Relaxed surfaces of Y2ReAl3 (R-3m)

Miller indices refer to the conventional cell with roughly a = 5.5 Å, c = 13.2 Å. A slab's termination, or an adsorbate's site, needn't be the most stable one. Unless it was free, the lattice is the bulk crystal's, which may come from another functional.

A (11-23) slab (30 Al, 10 Re and 20 Y atoms), relaxed in r2SCAN:
60
Lattice="9.5041 0 0 3.0663 10.4636 0 0 0 26.9892" pbc="T T F"
Al 4.129 5.968 7.874
Y 8.574 4.542 8.482
Y 10.078 9.831 8.476
Al 9.494 1.445 8.843
Al 5.487 3.986 8.803
Al 11.14 6.599 8.784
Al 7.005 9.278 8.783
Y 2.428 3.365 8.902
Y 3.87 8.743 9.008
Re 6.268 6.643 9.108
Re 4.79 1.264 9.208
Al 8.681 7.356 9.904
Al 7.135 2.139 9.975
Y 2.372 0.682 10.89
Y 3.904 5.922 10.916
Al 10.255 5.414 11.04
Al 8.708 0.188 11.07
Re 10.957 8.048 11.138
Al 4.691 2.828 11.234
Re 9.409 2.875 11.176
Al 6.221 8.082 11.207
Y 7.05 4.91 11.423
Y 8.58 10.157 11.44
Al 2.295 3.5 12.293
Al 3.817 8.75 12.287
Y 7.094 2.11 13.246
Y 8.631 7.334 13.22
Al 3.894 1.589 13.495
Re 4.651 4.245 13.483
Al 9.41 4.212 13.514
Al 5.427 6.82 13.495
Re 6.203 9.396 13.506
Al 10.948 9.428 13.475
Y 0.694 1.067 13.743
Y 2.224 6.306 13.769
Al 7.037 4.891 14.702
Al 8.559 10.14 14.696
Y 2.274 3.484 15.549
Y 3.804 8.731 15.566
Al 3.097 0.35 15.755
Re 7.883 0.302 15.813
Al 4.633 5.558 15.783
Al 8.584 2.99 15.919
Re 9.401 5.592 15.851
Al 10.103 8.227 15.949
Y 5.416 2.495 16.1
Y 6.95 7.718 16.073
Al 0.652 1.038 17.014
Al 2.173 6.285 17.085
Re 2.997 1.913 17.781
Re 4.586 6.998 17.881
Y 6.985 4.898 17.981
Al 7.798 1.732 18.146
Y 8.426 10.276 18.087
Al 3.849 4.363 18.206
Al 9.218 7.042 18.205
Al 5.367 9.655 18.186
Y 10.28 3.81 18.513
Y 11.784 9.099 18.507
Al 6.725 7.673 19.115

A (21-31) slab (36 Al, 12 Re and 24 Y atoms), relaxed in r2SCAN:
72
Lattice="10.9036 0 0 2.5662 11.9418 0 0 0 26.0131" pbc="T T F"
Al 3.861 5.009 7.738
Y 4.022 0.293 8.004
Y 9.513 0.276 8.021
Al 5.46 3.045 8.527
Al 10.874 3.057 8.535
Al 12.235 9.14 8.609
Al 6.794 9.169 8.59
Re 2.62 3.011 8.83
Re 8.205 2.937 8.952
Y 6.697 5.837 9.018
Y 1.277 5.865 9.094
Al 6.758 0.881 9.424
Y 4.023 7.955 9.45
Al 1.326 0.886 9.475
Y 9.439 8.044 9.525
Al 9.5 4.759 10.233
Al 4.059 4.691 10.344
Al 5.286 10.645 10.322
Al 10.75 10.665 10.344
Re 2.564 10.746 10.37
Re 8.034 10.749 10.413
Y 4.035 1.505 11.05
Y 9.469 1.51 11.06
Al 6.665 8.441 11.12
Al 12.127 8.446 11.147
Y 1.364 3.464 11.468
Y 6.824 3.474 11.463
Al 2.63 6.274 12.018
Al 8.075 6.286 12.001
Re 10.791 6.273 12.006
Re 5.356 6.271 12.062
Al 1.35 0.291 12.21
Al 6.798 0.304 12.207
Y 3.895 9.06 12.704
Y 9.349 9.067 12.73
Al 4.007 4.055 13.011
Al 9.463 4.081 13.002
Y 6.687 11.011 13.283
Y 12.141 11.017 13.31
Al 6.672 7.831 13.806
Al 12.119 7.844 13.804
Al 5.395 1.85 14.013
Re 2.679 1.862 14.007
Re 8.113 1.864 13.951
Al 10.84 1.862 13.995
Y 1.202 4.671 14.545
Y 6.646 4.662 14.55
Al 3.909 11.632 14.866
Al 9.371 11.636 14.893
Y 4.001 6.625 14.953
Y 9.434 6.631 14.963
Re 2.569 9.331 15.643
Re 8.002 9.329 15.6
Al 9.41 3.444 15.669
Al 5.286 9.412 15.669
Al 10.75 9.432 15.691
Al 3.97 3.377 15.78
Y 4.03 0.092 16.488
Al 12.144 7.25 16.538
Y 9.447 0.181 16.564
Al 6.712 7.254 16.589
Y 1.289 2.271 16.919
Y 6.773 2.298 16.995
Re 5.265 5.198 17.061
Re 10.85 5.124 17.183
Al 3.801 10.937 17.405
Al 9.242 10.909 17.423
Al 2.596 5.079 17.478
Al 8.01 5.091 17.486
Y 9.447 7.842 18.009
Y 3.957 7.859 17.992
Al 9.609 3.126 18.276

A (02-21) slab (30 Al, 10 Re and 20 Y atoms), relaxed in r2SCAN:
60
Lattice="9.412 0 0 3.2196 10.5283 0 0 0 27.031" pbc="T T F"
Re 3.235 10.524 8.251
Y 6.271 3.894 8.516
Y 7.857 9.077 8.483
Al 7.008 0.734 8.709
Al 2.455 0.716 8.819
Al 8.574 6.023 8.769
Al 4.829 8.569 8.829
Al 3.315 3.297 8.943
Al 4.061 5.94 8.94
Y 9.519 2.743 8.986
Y 11.166 8.193 8.994
Re 4.755 1.361 9.993
Re 6.303 6.75 10.059
Y 10.942 5.281 10.79
Y 9.345 0.023 10.966
Al 7.074 2.174 11.117
Al 7.889 4.781 11.08
Al 8.695 7.417 11.084
Al 9.479 10.019 11.124
Al 2.358 2.193 11.162
Al 3.908 7.4 11.174
Y 6.378 9.55 11.447
Y 4.783 4.306 11.48
Re 9.393 2.911 12.384
Re 10.984 8.124 12.374
Y 4.654 1.447 13.219
Y 6.245 6.734 13.248
Al 1.548 0.966 13.515
Al 2.374 3.611 13.474
Al 7.065 3.608 13.514
Al 3.158 6.23 13.515
Al 8.663 8.851 13.517
Al 3.942 8.849 13.557
Y 7.854 0.484 13.812
Y 9.482 5.726 13.783
Re 6.334 9.549 14.647
Re 4.744 4.336 14.657
Y 9.35 2.91 15.584
Y 10.945 8.153 15.551
Al 6.249 2.44 15.907
Al 7.033 5.042 15.947
Al 2.408 5.059 15.857
Al 3.958 10.267 15.869
Al 8.654 10.285 15.914
Al 7.838 7.678 15.951
Y 3.163 1.909 16.065
Y 4.786 7.179 16.241
Re 7.753 0.57 17.038
Re 9.425 5.71 16.972
Y 4.562 4.267 18.037
Y 6.209 9.716 18.045
Al 2.255 6.52 18.091
Al 3 9.163 18.087
Al 0.642 1.215 18.212
Al 1.487 3.891 18.202
Al 5.5 1.197 18.322
Al 7.154 6.437 18.262
Y 7.871 3.383 18.548
Y 9.457 8.566 18.515
Re 3.081 1.936 18.78

A (10-11) slab (18 Al, 6 Re and 12 Y atoms), relaxed in r2SCAN:
36
Lattice="5.5048 0 0 0 9.412 0 0 0 28.7618" pbc="T T F"
Al 2.752 6.314 7.78
Y 2.752 3.213 8.249
Y 0 7.699 8.241
Al 1.357 0.76 9.783
Al 4.148 0.76 9.783
Al 1.367 5.438 9.896
Al 4.138 5.438 9.896
Re 2.752 7.872 9.864
Re 0 3.026 10.007
Y 2.752 3.032 11.537
Y 0 7.736 11.541
Al 0 4.658 12.143
Al 2.752 9.348 12.12
Y 0 1.553 12.675
Y 2.752 6.252 12.755
Re 2.752 1.483 14.389
Al 1.376 3.839 14.381
Al 4.129 3.839 14.381
Re 0 6.195 14.373
Al 1.376 8.545 14.381
Al 4.129 8.545 14.381
Y 0 1.427 16.006
Y 2.752 6.126 16.087
Al 2.752 3.021 16.618
Al 0 7.742 16.641
Y 0 4.647 17.225
Y 2.752 9.355 17.221
Re 2.752 4.653 18.755
Al 1.385 2.24 18.866
Al 4.119 2.24 18.866
Re 0 9.219 18.898
Al 1.395 6.919 18.978
Al 4.109 6.919 18.978
Y 0 4.466 20.513
Y 2.752 9.392 20.521
Al 0 1.365 20.982

A (11-23) slab (15 Al, 5 Re and 10 Y atoms), relaxed in r2SCAN with the first 11 atoms held:
30
Lattice="5.4518 0 0 -2.6727 9.1205 0 0 0 26.0886" pbc="T T F"
Al -1.23 5.358 11.425
Y 1.446 1.221 12.326
Al 4.222 2.867 12.594
Al 0.16 7.427 12.594
Re 2.886 7.427 12.594
Y 1.546 4.513 12.862
Al 4.222 0.375 13.763
Y -1.227 5.357 14.664
Al 0.16 2.443 14.932
Re 2.886 2.443 14.932
Al 1.549 7.003 14.932
Y 4.121 1.966 7.599
Al 1.428 3.752 7.916
Al 2.786 8.249 7.912
Y -1.143 5.457 8.084
Re 0.162 8.358 8.303
Al 1.391 1.271 9.062
Y 1.463 6.218 9.983
Re 0.069 3.289 10.232
Al 2.826 3.331 10.165
Al -1.276 7.836 10.324
Y 4.193 0.39 10.525
Y -1.135 8.634 15.163
Al 1.556 4.452 16.172
Re 0.143 6.531 17.005
Y 4.215 0.335 17.069
Al 1.541 1.906 17.261
Al 2.874 6.577 17.332
Y 4.303 3.771 17.608
Al -1.028 8.45 18.204

A (01-12) slab (24 Al, 8 Re and 16 Y atoms), relaxed in r2SCAN:
48
Lattice="5.4518 0 0 0 11.0096 0 0 0 30.7937" pbc="T T F"
Al 2.803 0 7.657
Re 0.147 0 8.129
Y 1.372 2.653 8.554
Y 1.372 8.356 8.554
Al 4.1 1.456 9.597
Al 4.115 4.18 9.646
Al 4.115 6.83 9.646
Al 4.1 9.553 9.597
Y 1.466 0 10.565
Y 1.485 5.505 10.553
Re 2.763 2.733 11.486
Al 0.061 2.805 11.507
Al 0.061 8.204 11.507
Re 2.763 8.276 11.486
Y 4.143 0 12.524
Y 4.147 5.505 12.537
Al 1.463 1.387 13.461
Al 1.447 4.133 13.459
Al 1.447 6.876 13.459
Al 1.463 9.623 13.461
Y 4.227 2.749 14.409
Y 4.227 8.261 14.409
Re 0.109 0 15.378
Al 2.843 0 15.39
Re 0.104 5.505 15.416
Al 2.822 5.505 15.403
Y 1.438 2.756 16.384
Y 1.438 8.254 16.384
Al 4.218 1.372 17.334
Al 4.202 4.118 17.332
Al 4.202 6.891 17.332
Al 4.218 9.638 17.334
Y 1.518 0 18.257
Y 1.522 5.505 18.27
Al 0.152 2.699 19.287
Re 2.901 2.771 19.307
Re 2.901 8.238 19.307
Al 0.152 8.31 19.287
Y 4.18 0 20.241
Y 4.199 5.505 20.229
Al 1.55 1.325 21.147
Al 1.55 9.684 21.147
Al 1.565 4.049 21.197
Al 1.565 6.961 21.197
Y 4.292 2.851 22.24
Y 4.292 8.158 22.24
Re 0.066 5.505 22.665
Al 2.862 5.505 23.137

A (01-15) slab (30 Al, 10 Re and 20 Y atoms), relaxed in r2SCAN:
60
Lattice="9.5041 0 0 -3.1884 10.5378 0 0 0 26.9069" pbc="T T F"
Al 2.433 3.611 7.799
Y 6.876 2.171 8.367
Y 5.338 7.294 8.362
Al 0.77 1.649 8.817
Al -0.052 4.33 8.828
Al -0.978 6.908 8.906
Al -1.745 9.506 8.893
Y 3.831 1.099 8.979
Y 2.208 6.463 9.001
Re 4.523 4.236 9.07
Re 3.125 9.576 9.223
Al 7.007 4.985 9.867
Al 5.469 10.286 9.917
Y 2.269 3.558 10.797
Y 0.65 8.82 10.756
Re -0.108 5.771 11.15
Re 1.43 0.399 11.176
Al 6.214 0.519 11.189
Al 5.443 3.067 11.159
Al 4.628 5.725 11.165
Al 3.86 8.285 11.196
Y 8.621 2.627 11.336
Y 7.013 7.856 11.415
Al 3.81 1.153 12.279
Al 2.224 6.419 12.31
Y 6.999 4.988 13.112
Y 5.401 10.27 13.136
Al 1.444 1.876 13.434
Re 6.207 1.859 13.449
Al 0.644 4.508 13.453
Al -0.155 7.14 13.473
Re 4.586 7.158 13.458
Al -0.95 9.777 13.453
Y 3.794 4.028 13.795
Y 2.204 9.285 13.771
Al 8.569 2.598 14.597
Al 6.983 7.864 14.628
Y 3.78 1.161 15.492
Y 2.172 6.39 15.571
Al 6.933 0.732 15.711
Al 6.165 3.291 15.742
Al 5.35 5.95 15.748
Al 4.579 8.497 15.718
Re -0.141 8.618 15.731
Re 1.396 3.246 15.757
Y -0.98 5.458 16.11
Y 0.639 0.197 16.15
Al 3.786 4.031 17.04
Al 2.135 9.268 16.99
Re 4.48 9.979 17.683
Re 6.27 4.781 17.837
Y 8.585 2.554 17.906
Y 6.962 7.918 17.927
Al 2.267 2.109 18.001
Al -0.155 10.049 18.014
Al 1.341 4.686 18.079
Al 0.519 7.368 18.089
Y 5.455 1.723 18.544
Y 3.917 6.846 18.54
Al -1.145 5.405 19.108

A (20-25) slab (36 Al, 12 Re and 24 Y atoms), relaxed in r2SCAN:
72
Lattice="5.5048 0 0 0 23.8005 0 0 0 25.9471" pbc="T T F"
Y 2.752 17.08 7.944
Y 0 5.129 7.961
Re 0 0.333 8.171
Al 1.409 2.411 8.528
Al 4.095 2.411 8.528
Al 1.315 14.36 8.522
Al 4.19 14.36 8.522
Al 0 8.165 8.595
Al 2.752 20.137 8.633
Y 2.752 23.287 8.824
Y 0 11.236 9.092
Y 2.752 9.18 9.513
Y 0 21.287 9.453
Re 2.752 4.311 9.629
Re 0 16.39 9.585
Al 2.752 12.517 10.145
Al 1.363 6.538 10.318
Al 4.142 6.538 10.318
Al 1.388 18.537 10.298
Al 4.117 18.537 10.298
Al 0 0.664 10.514
Y 2.752 15.614 10.905
Y 0 3.728 11.047
Re 0 8.749 11.199
Y 0 13.748 11.315
Re 2.752 20.656 11.256
Y 2.752 1.869 11.537
Al 1.384 10.93 11.922
Al 4.121 10.93 11.922
Al 0 16.884 12.118
Al 1.393 22.804 12.086
Al 4.112 22.804 12.086
Al 2.752 4.963 12.183
Y 2.752 8.044 12.665
Y 0 19.964 12.677
Re 0 1.179 12.995
Re 2.752 13.072 12.952
Y 0 6.208 13.282
Y 2.752 18.088 13.27
Al 0 9.289 13.764
Al 2.752 21.168 13.829
Al 1.36 15.248 13.861
Al 4.145 15.248 13.861
Al 1.369 3.322 14.025
Al 4.136 3.322 14.025
Y 0 12.383 14.41
Y 2.752 0.504 14.632
Re 2.752 5.503 14.748
Re 0 17.396 14.692
Y 2.752 10.523 14.9
Y 0 22.438 15.042
Al 2.752 13.588 15.433
Al 1.39 7.714 15.629
Al 4.115 7.714 15.629
Al 1.364 19.515 15.649
Al 4.14 19.515 15.649
Al 0 1.734 15.802
Re 0 9.94 16.318
Y 0 5.072 16.434
Re 2.752 21.662 16.362
Y 2.752 16.765 16.494
Y 2.752 3.016 16.855
Y 0 14.765 17.123
Al 0 17.915 17.314
Al 2.752 6.086 17.352
Al 1.343 11.84 17.419
Al 4.162 11.84 17.419
Al 1.437 23.692 17.425
Al 4.067 23.692 17.425
Re 2.752 13.919 17.776
Y 2.752 9.123 17.986
Y 0 20.972 18.003
